Relaxed crystal structures

NbO2Cl (Pnma), relaxed in r2SCAN+D4:
{"group": "Pnma", "cell": {"a": 19.513, "b": 3.818, "c": 3.969}, "sites": [["Nb", "4c", 0.0682, 0.25, 0.0733], ["O", "4c", 0.0427, 0.75, 0.0082], ["O", "4c", 0.0659, 0.25, 0.5181], ["Cl", "4c", 0.1847, 0.25, 0.0062]]}

NbO2Cl (Pnma), relaxed in PBE+D3:
{"group": "Pnma", "cell": {"a": 19.394, "b": 3.829, "c": 3.988}, "sites": [["Nb", "4c", 0.069, 0.25, 0.0732], ["O", "4c", 0.0433, 0.75, 0.0078], ["O", "4c", 0.0673, 0.25, 0.5179], ["Cl", "4c", 0.1865, 0.25, 0.0054]]}

AlNbO4 (C2/m), relaxed in r2SCAN+D4:
{"group": "C2/m", "cell": {"a": 12.11, "b": 3.759, "c": 6.471, "beta": 107.77}, "sites": [["Nb", "4i", 0.1047, 0, 0.737], ["Al", "4i", 0.202, 0, 0.3236], ["O", "4i", 0.1406, 0, 0.0268], ["O", "4i", 0.2633, 0, 0.6421], ["O", "4i", 0.0573, 0, 0.3628], ["O", "4i", 0.3576, 0, 0.2965]]}

NbVO5 (Pmn21), relaxed in r2SCAN+D4:
{"group": "Pmn2_1", "cell": {"a": 3.692, "b": 4.01, "c": 12.307}, "sites": [["Nb", "2a", 0, 0.9208, 0.095], ["V", "2a", 0, 0.8984, 0.389], ["O", "2a", 0, 0.48, 0.0977], ["O", "2a", 0, 0.5038, 0.3922], ["O", "2a", 0, -0.0128, 0.25], ["O", "2a", 0, 0.0107, 0.9206], ["O", "2a", 0, 0.004, 0.5518]]}

NbVO5 (P21/m), relaxed in r2SCAN+D4:
{"group": "P2_1/m", "cell": {"a": 12.293, "b": 3.69, "c": 4.012, "beta": 90.34}, "sites": [["Nb", "2e", 0.1135, 0.25, 0.9289], ["V", "2e", 0.4074, 0.25, 0.8962], ["O", "2e", 0.1113, 0.25, 0.4871], ["O", "2e", 0.4066, 0.25, 0.5026], ["O", "2e", 0.2668, 0.25, 0.9911], ["O", "2e", 0.9327, 0.25, -0.0014], ["O", "2e", 0.5648, 0.25, 0.012]]}

Nb2Mo2O11 (C2/m), relaxed in r2SCAN+D4:
{"group": "C2/m", "cell": {"a": 27.096, "b": 3.742, "c": 3.955, "beta": 99.95}, "sites": [["Nb", "4i", 0.0706, 0, 0.1371], ["Mo", "4i", 0.1746, 0.5, 0.1086], ["O", "2a", 0, 0, 0], ["O", "4i", 0.0729, 0, 0.5903], ["O", "4i", 0.0903, 0.5, 0.0974], ["O", "4i", 0.1552, 0, 0.1643], ["O", "4i", 0.1681, 0.5, 0.6655], ["O", "4i", 0.2367, 0.5, 0.2359]]}

TaNbO5 (Pmn21), relaxed in PBE+D3:
{"group": "Pmn2_1", "cell": {"a": 3.841, "b": 3.933, "c": 13.018}, "sites": [["Nb", "2a", 0, 0.9419, 0.104], ["Ta", "2a", 0, 0.955, 0.3959], ["O", "2a", 0, 0.4861, 0.0996], ["O", "2a", 0, 0.4854, 0.3964], ["O", "2a", 0, -0.01, 0.2485], ["O", "2a", 0, 0.0042, 0.9328], ["O", "2a", 0, 0.0038, 0.5633]]}

TaNbO5 (Cm), relaxed in PBE+D3:
{"group": "Cm", "cell": {"a": 13.002, "b": 3.841, "c": 3.937, "beta": 90.54}, "sites": [["Nb", "2a", 0.1445, 0, 0.057], ["Ta", "2a", 0.8525, 0, 0.9573], ["O", "2a", 0, 0, 0.0012], ["O", "2a", 0.1486, 0, 0.5122], ["O", "2a", 0.8521, 0, 0.4889], ["O", "2a", 0.3156, 0, -0.0017], ["O", "2a", 0.6851, 0, 0.0034]]}

TaNbO5 (P-1), relaxed in r2SCAN+D4:
{"group": "P-1", "cell": {"a": 6.852, "b": 4.866, "c": 5.537, "alpha": 90.21, "beta": 103.48, "gamma": 69.02}, "sites": [["Nb", "2i", 0.275, 0.1092, 0.2575], ["Ta", "2i", 0.2848, 0.6158, 0.7588], ["O", "2i", -0.0027, 0.1032, 0.2475], ["O", "2i", 0.2183, 0.4455, 0.4709], ["O", "2i", 0.2198, 0.334, 0.9728], ["O", "2i", 0.5906, 0.1347, 0.3723], ["O", "2i", 0.5885, 0.2779, 0.8725]]}

TaNbO5 (Cc), relaxed in r2SCAN+D4:
{"group": "Cc", "cell": {"a": 12.789, "b": 4.866, "c": 5.538, "beta": 104.44}, "sites": [["Nb", "4a", 0.138, 0.242, 0.258], ["Ta", "4a", 0.858, 0.7541, 0.7434], ["O", "4a", -0.001, 0.1018, 0.2583], ["O", "4a", 0.108, 0.5566, 0.4767], ["O", "4a", 0.889, 0.4454, 0.534], ["O", "4a", 0.2937, 0.4302, 0.3795], ["O", "4a", 0.7042, 0.5725, 0.635]]}
